Relaxed surfaces of N2ScAl (P3m1)

Miller indices refer to the conventional cell with roughly a = 3.2 Å, c = 5.0 Å. A slab's termination, or an adsorbate's site, needn't be the most stable one. Unless it was free, the lattice is the bulk crystal's, which may come from another functional.

A (10-12) slab (7 Al, 14 N and 7 Sc atoms), relaxed in r2SCAN with the first 12 atoms held:
28
Lattice="3.1588 0 0 0 7.5625 0 0 0 27.604" pbc="T T F"
Al 0 5.958 11.227
N 1.579 4.766 11.298
N 0 7.212 12.541
Sc 1.579 0.966 12.6
Al 1.579 3.979 13.116
N 0 2.787 13.187
N 1.579 5.233 14.429
Sc 0 6.55 14.488
Al 0 2 15.004
N 1.579 0.808 15.075
N 0 3.254 16.318
Sc 1.579 4.571 16.377
N 1.579 1.253 7.692
Al 0 2.125 7.782
N 0 3.752 8.661
Sc 1.579 5.03 8.935
Al 1.579 0.328 9.303
N 0 6.681 9.459
N 1.579 1.649 10.628
Sc 0 2.949 10.732
N 0 6.429 16.943
Al 1.579 0.026 16.953
Sc 0 2.682 18.256
N 1.579 1.249 18.367
N 1.579 4.354 18.606
Al 0 5.465 18.771
Sc 1.579 0.241 20.15
N 0 6.665 20.132

A (10-11) slab (12 Al, 24 N and 12 Sc atoms), relaxed in r2SCAN with the first 22 atoms held:
48
Lattice="6.1021 0 0 -1.6351 6.1022 0 0 0 29.4386" pbc="T T F"
Al 0.465 0.125 12.296
Al -0.353 3.176 12.296
N 5.089 1.364 12.746
N 4.271 4.415 12.746
Sc 2.833 2.394 12.773
Sc 2.015 5.445 12.773
N 2.018 0.541 13.139
N 1.201 3.592 13.139
Al 4.932 1.322 14.719
Al 4.114 4.373 14.719
Sc 2.015 0.54 15.196
N 3.454 2.561 15.169
Sc 1.198 3.591 15.196
N 2.636 5.612 15.169
N 0.383 1.738 15.562
N -0.435 4.789 15.562
Al 3.297 2.518 17.142
Al 2.479 5.57 17.142
N 2.636 0.706 17.592
Sc 0.38 1.737 17.619
N 1.819 3.757 17.592
Sc -0.438 4.788 17.619
Al 2.851 0.81 7.865
Sc 0.121 0.003 7.969
Sc -0.43 3.189 7.98
N 0.493 5.225 8.048
N 1.344 1.842 8.056
N 4.559 1.278 8.175
N 3.961 4.238 8.222
Al 1.291 1.966 9.93
Al 0.454 5.061 9.926
Sc 3.643 4.23 10.203
Sc 4.525 1.212 10.31
N -0.175 3.218 10.347
N 0.577 0.167 10.394
N 2.866 2.369 10.735
N 2.035 5.477 10.724
N 4.783 2.933 18.145
N 4.024 5.968 18.058
Al 2.465 0.774 19.503
Al 1.664 3.607 19.513
N 0.951 1.878 19.812
N 0.333 5.008 20.041
Sc 4.214 6.049 20.062
Sc 4.809 2.892 20.179
N 4.006 0.948 20.583
N 3.118 4.22 20.579
Al 1.827 5.387 21.279

A (01-11) slab (6 Al, 12 N and 6 Sc atoms), relaxed in r2SCAN with the first 10 atoms held:
24
Lattice="3.1588 0 0 -1.5794 5.8942 0 0 0 29.1076" pbc="T T F"
Al 0 0.935 11.965
Sc 0 4.233 12.296
N 1.579 0.675 13.131
N 1.579 3.813 13.546
Al 1.579 2.205 14.388
Sc 1.579 5.503 14.719
N 0 1.944 15.554
N 0 5.082 15.969
Al 0 3.474 16.811
Sc 1.579 0.878 17.142
Sc 0 2.125 7.601
N 1.579 1.243 8.468
N 0 3.858 8.526
Al 0 5.521 9.439
Sc 1.579 3.07 9.89
N 1.579 5.338 10.677
N 0 2.54 11.153
N 1.579 3.109 17.743
N 0 0.317 18.731
Al 1.579 4.265 19.141
Al 1.579 0.36 19.907
N 0 4.367 20.183
N 1.579 1.59 21.241
Sc 0 2.72 21.402

A (10-11) slab (18 Al, 36 N and 18 Sc atoms), relaxed in r2SCAN with the first 33 atoms held:
72
Lattice="6.1021 0 0 -2.4527 9.1533 0 0 0 29.4386" pbc="T T F"
Al 0.465 0.125 12.296
Al -0.353 3.176 12.296
Al -1.17 6.227 12.296
N 5.089 1.364 12.746
N 4.271 4.415 12.746
N 3.454 7.466 12.746
Sc 2.833 2.394 12.773
Sc 2.015 5.445 12.773
Sc 1.198 8.496 12.773
N 2.018 0.541 13.139
N 1.201 3.592 13.139
N 0.383 6.643 13.139
Al 4.932 1.322 14.719
Al 4.114 4.373 14.719
Al 3.297 7.424 14.719
Sc 2.015 0.54 15.196
N 3.454 2.561 15.169
Sc 1.198 3.591 15.196
N 2.636 5.612 15.169
Sc 0.38 6.642 15.196
N 1.819 8.663 15.169
N 0.383 1.738 15.562
N -0.435 4.789 15.562
N -1.252 7.84 15.562
Al 3.297 2.518 17.142
Al 2.479 5.57 17.142
Al 1.662 8.621 17.142
N 2.636 0.706 17.592
Sc 0.38 1.737 17.619
N 1.819 3.757 17.592
Sc -0.438 4.788 17.619
N 1.001 6.809 17.592
Sc -1.255 7.839 17.619
Al 2.873 0.778 7.882
Al 2.078 3.89 7.888
N 1.506 2.078 8.011
Sc -0.673 3.119 8.013
Sc -1.269 6.25 7.991
N -0.351 8.309 8.03
Sc -2.336 9.102 7.973
N 0.55 4.847 8.052
N 4.566 1.243 8.176
N 3.794 4.311 8.152
N 3.151 7.294 8.245
Al 0.492 5.035 9.917
Al -0.355 8.114 9.912
Al 1.279 1.981 9.966
Sc 2.834 7.282 10.222
N -0.215 3.2 10.346
Sc 3.722 4.279 10.349
N -0.978 6.267 10.32
N 0.593 0.197 10.354
Sc 4.53 1.2 10.362
N 2.884 2.418 10.68
N 2.072 5.409 10.696
N 1.224 8.531 10.689
N 4.816 2.971 18.043
N 4.025 5.963 18.044
N 3.19 9.006 18.013
Al 1.671 3.525 19.526
Al 0.837 6.968 19.5
Al 2.425 0.649 19.622
N 0.909 1.845 19.816
N -0.698 7.987 19.804
N 0.338 5.035 20.04
Sc 4.807 2.846 20.131
Sc 4.252 6.083 20.055
Sc 3.216 9.076 20.091
N 4.029 1.06 20.377
N 3.108 4.213 20.579
N 2.387 7.058 20.579
Al 1.855 5.406 21.085
